Relaxed structures: Fm-3m Pt(100) on I-42d AgAlSe2(110)

12 cells of Pt(100) on 2 of AgAlSe2(110), with [011] along [1-10]; the film is strained by +1.2% and −2.3% in the plane and +0.9% along its normal. The learned potential PET-MAD placed the film on the substrate, for up to three pairs of terminations. DFT then relaxed up to 6 Å on each side of the interface, with the rest of the substrate held and the rest of the film rigid, and the same atoms of each slab alone.

The interface (Ag18Al18Pt72Se36), relaxed in r2SCAN+rVV10:
144
Lattice="5.186 6.6733 0 -8.5871 6.6733 0 0 0 43.2" pbc="T T F"
Se 0.319 2.667 6.954
Se -1.382 9.34 6.954
Se -4.285 5.794 7.626
Se 2.602 5.794 7.626
Ag -0.283 0.434 8.064
Al 2.09 3.532 8.103
Ag -1.983 7.108 8.064
Al 0.389 10.205 8.103
Ag -0.524 3.204 9.366
Ag -2.224 9.877 9.366
Se -4.905 9.13 9.492
Se 1.981 9.13 9.492
Al -5.165 6.742 9.612
Al 1.721 6.742 9.612
Se -7.397 5.883 9.836
Se -0.511 5.883 9.836
Se -3.995 5.981 11.581
Se 2.891 5.981 11.581
Ag -4.302 3.347 11.739
Ag 2.584 3.347 11.739
Al -1.714 6.665 11.742
Al 5.172 6.665 11.742
Se 0.114 2.384 11.856
Se -1.586 9.058 11.856
Se -0.722 5.718 13.689
Se -2.422 12.391 13.689
Al -0.85 3.337 13.843
Ag -5.144 6.673 13.843
Ag 1.743 6.673 13.843
Al -2.551 10.01 13.843
Se -3.126 2.624 13.997
Se -4.826 9.297 13.997
Se 0.318 2.624 15.802
Se -1.383 9.297 15.802
Ag 0 0 15.956
Al -4.293 3.337 15.956
Al 2.593 3.337 15.956
Ag -1.7 6.673 15.956
Se -4.165 5.718 16.11
Se 2.722 5.718 16.11
Se -5.015 9.054 17.915
Se 1.871 9.054 17.915
Ag -0.85 3.337 18.069
Al -5.144 6.673 18.069
Al 1.743 6.673 18.069
Ag -2.551 10.01 18.069
Se -7.419 5.961 18.223
Se -0.533 5.961 18.223
Se 2.884 5.917 20.046
Se -3.975 5.989 20.033
Ag -4.329 3.367 20.161
Al -1.705 6.742 20.161
Ag -6.025 9.916 20.183
Al -3.434 13.3 20.168
Se 0.113 2.323 20.293
Se -1.602 9.111 20.462
Se -0.54 5.683 21.917
Ag -5.271 7.28 21.929
Se -2.29 12.413 22.057
Al -0.936 3.301 22.192
Ag 1.896 6.768 22.386
Se -3.201 2.738 22.515
Al -2.546 10.052 22.475
Se -4.897 9.753 22.588
Se 0.467 3.261 24.122
Se -4.106 6.097 24.18
Ag -1.232 6.21 24.308
Ag -7.529 6.957 24.29
Al -3.122 3.625 24.794
Al -5.502 9.267 24.877
Se -1.701 9.756 24.867
Se 2.62 6.392 24.954
Pt -0.988 3.903 26.049
Pt -5.311 7.146 26.099
Pt 1.093 2.131 26.346
Pt -3.075 5.6 26.387
Pt 2.462 8.4 26.39
Pt -3.611 9.408 26.422
Pt 0.307 10.027 26.425
Pt -1.858 11.73 26.4
Pt 2.861 4.427 26.463
Pt 0.678 6.104 26.451
Pt 4.576 6.655 26.471
Pt -1.406 7.793 26.487
Pt -2.907 3.611 28.331
Pt -7.226 6.935 28.335
Pt -5.509 9.134 28.336
Pt -0.791 1.956 28.426
Pt 0.893 4.116 28.388
Pt -5.062 5.309 28.398
Pt -1.205 5.827 28.365
Pt -3.377 7.49 28.443
Pt 2.645 6.396 28.485
Pt 0.531 8.08 28.483
Pt -1.63 9.753 28.473
Pt -3.782 11.387 28.483
Pt 1.154 2.212 30.377
Pt -1.013 3.896 30.369
Pt 2.854 4.423 30.415
Pt -3.147 5.552 30.391
Pt 0.706 6.098 30.402
Pt 4.605 6.678 30.418
Pt -5.302 7.227 30.382
Pt -1.424 7.783 30.418
Pt 2.455 8.361 30.421
Pt -3.587 9.447 30.415
Pt 0.325 10.03 30.419
Pt -1.827 11.701 30.4
Pt -0.798 1.948 32.371
Pt -2.945 3.616 32.371
Pt 0.931 4.172 32.371
Pt -5.091 5.284 32.371
Pt -1.216 5.84 32.371
Pt 2.659 6.396 32.371
Pt -7.238 6.953 32.371
Pt -3.363 7.509 32.371
Pt 0.513 8.065 32.371
Pt -5.509 9.177 32.371
Pt -1.634 9.733 32.371
Pt -3.781 11.402 32.371
Pt 1.141 2.225 34.346
Pt -1.006 3.894 34.346
Pt 2.869 4.45 34.346
Pt -3.153 5.562 34.346
Pt 0.723 6.118 34.346
Pt 4.598 6.674 34.346
Pt -5.3 7.23 34.346
Pt -1.424 7.787 34.346
Pt 2.451 8.343 34.346
Pt -3.571 9.455 34.346
Pt 0.305 10.011 34.346
Pt -1.842 11.679 34.346
Pt -0.796 1.948 36.273
Pt -2.943 3.616 36.273
Pt 0.932 4.172 36.273
Pt -5.09 5.285 36.273
Pt -1.215 5.841 36.273
Pt 2.661 6.397 36.273
Pt -7.237 6.953 36.273
Pt -3.361 7.509 36.273
Pt 0.514 8.065 36.273
Pt -5.508 9.177 36.273
Pt -1.633 9.733 36.273
Pt -3.779 11.402 36.273

The strained slab of Fm-3m Pt(100) alone (Pt72), relaxed in r2SCAN+rVV10:
72
Lattice="5.186 6.6733 0 -8.5871 6.6733 0 0 0 23.04" pbc="T T F"
Pt 1.148 2.231 6.635
Pt -0.999 3.899 6.635
Pt 2.876 4.455 6.635
Pt -3.145 5.568 6.635
Pt 0.73 6.123 6.635
Pt 4.605 6.68 6.635
Pt -5.292 7.236 6.635
Pt -1.417 7.792 6.635
Pt 2.459 8.348 6.635
Pt -3.563 9.46 6.635
Pt 0.312 10.017 6.635
Pt -1.835 11.685 6.635
Pt -0.79 1.953 8.57
Pt -2.936 3.621 8.57
Pt 0.939 4.177 8.57
Pt -5.083 5.29 8.569
Pt -1.208 5.846 8.57
Pt 2.668 6.402 8.569
Pt -7.23 6.958 8.569
Pt -3.354 7.514 8.569
Pt 0.521 8.07 8.569
Pt -5.501 9.182 8.57
Pt -1.626 9.738 8.569
Pt -3.773 11.407 8.569
Pt 1.147 2.23 10.532
Pt -0.999 3.898 10.532
Pt 2.876 4.455 10.532
Pt -3.146 5.567 10.532
Pt 0.729 6.123 10.532
Pt 4.605 6.679 10.532
Pt -5.293 7.235 10.532
Pt -1.417 7.792 10.532
Pt 2.458 8.348 10.532
Pt -3.564 9.46 10.532
Pt 0.311 10.016 10.532
Pt -1.836 11.684 10.532
Pt -0.791 1.952 12.505
Pt -2.937 3.62 12.505
Pt 0.938 4.176 12.505
Pt -5.084 5.289 12.505
Pt -1.209 5.845 12.505
Pt 2.667 6.401 12.505
Pt -7.231 6.957 12.505
Pt -3.355 7.513 12.505
Pt 0.52 8.069 12.505
Pt -5.502 9.181 12.505
Pt -1.627 9.738 12.505
Pt -3.774 11.406 12.505
Pt 1.148 2.23 14.479
Pt -0.999 3.898 14.479
Pt 2.877 4.454 14.479
Pt -3.146 5.567 14.479
Pt 0.73 6.123 14.479
Pt 4.605 6.679 14.479
Pt -5.292 7.235 14.479
Pt -1.417 7.791 14.479
Pt 2.458 8.347 14.479
Pt -3.564 9.459 14.479
Pt 0.312 10.015 14.479
Pt -1.835 11.684 14.479
Pt -0.789 1.952 16.407
Pt -2.936 3.621 16.407
Pt 0.939 4.177 16.407
Pt -5.083 5.289 16.407
Pt -1.207 5.845 16.407
Pt 2.668 6.401 16.407
Pt -7.23 6.957 16.407
Pt -3.354 7.513 16.407
Pt 0.521 8.07 16.407
Pt -5.501 9.182 16.407
Pt -1.625 9.738 16.407
Pt -3.772 11.406 16.407
